Relaxed structures: Hf5Ga2C3

Biaxial strain was applied to Hf5Ga2C3 in the (10-10) plane. Positive strain is tensile. Indices refer to the conventional cell of the ordered crystal (R-3m). The atoms and the rest of the lattice relaxed, so that the only stress is the imposed one.

Hf5Ga2C3 (R-3m), relaxed in PBEsol (VASP):
{"group": "R-3m", "cell": {"a": 3.26, "c": 49.517}, "sites": [["C", "3b", 0, 0, 0.5], ["C", "6c", 0, 0, 0.3611], ["Ga", "6c", 0, 0, 0.0967], ["Hf", "3a", 0, 0, 0], ["Hf", "6c", 0, 0, 0.1916], ["Hf", "6c", 0, 0, 0.2821]]}

Hf5Ga2C3 (R-3m), -1.6% biaxial strain in the (10-10) plane, relaxed in r2SCAN (VASP):
{"group": "C2/m", "cell": {"a": 5.729, "b": 3.229, "c": 16.391, "beta": 96.69}, "sites": [["C", "2d", 0, 0.5, 0.5], ["C", "4i", 0.1387, 0.5, 0.9158], ["Ga", "4i", 0.0917, 0, 0.2904], ["Hf", "2a", 0, 0, 0], ["Hf", "4i", 0.1925, 0, 0.5761], ["Hf", "4i", 0.2175, 0.5, 0.1558]]}

Hf5Ga2C3 (R-3m), -1.6% biaxial strain in the (10-10) plane, relaxed in PBEsol (VASP):
{"group": "C2/m", "cell": {"a": 5.692, "b": 3.208, "c": 16.352, "beta": 96.67}, "sites": [["C", "2d", 0, 0.5, 0.5], ["C", "4i", 0.139, 0.5, 0.9161], ["Ga", "4i", 0.0914, 0, 0.2903], ["Hf", "2a", 0, 0, 0], ["Hf", "4i", 0.1927, 0, 0.5759], ["Hf", "4i", 0.2169, 0.5, 0.1553]]}

Hf5Ga2C3 (R-3m), -0.8% biaxial strain in the (10-10) plane, relaxed in r2SCAN (VASP):
{"group": "C2/m", "cell": {"a": 5.706, "b": 3.255, "c": 16.521, "beta": 96.61}, "sites": [["C", "2d", 0, 0.5, 0.5], ["C", "4i", 0.1387, 0.5, 0.9161], ["Ga", "4i", 0.0948, 0, 0.2902], ["Hf", "2a", 0, 0, 0], ["Hf", "4i", 0.1921, 0, 0.5756], ["Hf", "4i", 0.2179, 0.5, 0.155]]}

Hf5Ga2C3 (R-3m), -0.8% biaxial strain in the (10-10) plane, relaxed in PBEsol (VASP):
{"group": "C2/m", "cell": {"a": 5.668, "b": 3.234, "c": 16.482, "beta": 96.59}, "sites": [["C", "2d", 0, 0.5, 0.5], ["C", "4i", 0.1389, 0.5, 0.9164], ["Ga", "4i", 0.0942, 0, 0.2901], ["Hf", "2a", 0, 0, 0], ["Hf", "4i", 0.1922, 0, 0.5754], ["Hf", "4i", 0.2174, 0.5, 0.1545]]}

Hf5Ga2C3 (R-3m), +0.8% biaxial strain in the (10-10) plane, relaxed in r2SCAN (VASP):
{"group": "C2/m", "cell": {"a": 5.663, "b": 3.308, "c": 16.783, "beta": 96.47}, "sites": [["C", "2d", 0, 0.5, 0.5], ["C", "4i", 0.1388, 0.5, 0.9166], ["Ga", "4i", 0.0993, 0, 0.29], ["Hf", "2a", 0, 0, 0], ["Hf", "4i", 0.1913, 0, 0.5747], ["Hf", "4i", 0.2184, 0.5, 0.1535]]}

Hf5Ga2C3 (R-3m), +0.8% biaxial strain in the (10-10) plane, relaxed in PBEsol (VASP):
{"group": "C2/m", "cell": {"a": 5.626, "b": 3.286, "c": 16.743, "beta": 96.43}, "sites": [["C", "2d", 0, 0.5, 0.5], ["C", "4i", 0.1389, 0.5, 0.917], ["Ga", "4i", 0.0989, 0, 0.2899], ["Hf", "2a", 0, 0, 0], ["Hf", "4i", 0.1912, 0, 0.5745], ["Hf", "4i", 0.2184, 0.5, 0.153]]}

Hf5Ga2C3 (R-3m), +1.6% biaxial strain in the (10-10) plane, relaxed in r2SCAN (VASP):
{"group": "C2/m", "cell": {"a": 5.644, "b": 3.334, "c": 16.914, "beta": 96.4}, "sites": [["C", "2d", 0, 0.5, 0.5], ["C", "4i", 0.1389, 0.5, 0.9169], ["Ga", "4i", 0.1009, 0, 0.2899], ["Hf", "2a", 0, 0, 0], ["Hf", "4i", 0.1911, 0, 0.5743], ["Hf", "4i", 0.2186, 0.5, 0.1527]]}

Hf5Ga2C3 (R-3m), +1.6% biaxial strain in the (10-10) plane, relaxed in PBEsol (VASP):
{"group": "C2/m", "cell": {"a": 5.606, "b": 3.312, "c": 16.873, "beta": 96.36}, "sites": [["C", "2d", 0, 0.5, 0.5], ["C", "4i", 0.1389, 0.5, 0.9173], ["Ga", "4i", 0.1009, 0, 0.2898], ["Hf", "2a", 0, 0, 0], ["Hf", "4i", 0.1907, 0, 0.5741], ["Hf", "4i", 0.2188, 0.5, 0.1523]]}

Hf5Ga2C3 (R-3m), +1.6% biaxial strain in the (10-10) plane, other dimensions held, relaxed in r2SCAN (VASP):
{"group": "C2/m", "cell": {"a": 5.684, "b": 3.334, "c": 16.915, "beta": 96.43}, "sites": [["C", "2d", 0, 0.5, 0.5], ["C", "4i", 0.139, 0.5, 0.9169], ["Ga", "4i", 0.0996, 0, 0.2899], ["Hf", "2a", 0, 0, 0], ["Hf", "4i", 0.1912, 0, 0.5741], ["Hf", "4i", 0.2181, 0.5, 0.1526]]}

Hf5Ga2C3 (R-3m), +1.6% biaxial strain in the (10-10) plane, other dimensions held, relaxed in PBEsol (VASP):
{"group": "C2/m", "cell": {"a": 5.646, "b": 3.312, "c": 16.875, "beta": 96.4}, "sites": [["C", "2d", 0, 0.5, 0.5], ["C", "4i", 0.139, 0.5, 0.9173], ["Ga", "4i", 0.0994, 0, 0.2897], ["Hf", "2a", 0, 0, 0], ["Hf", "4i", 0.1909, 0, 0.5739], ["Hf", "4i", 0.2182, 0.5, 0.1521]]}
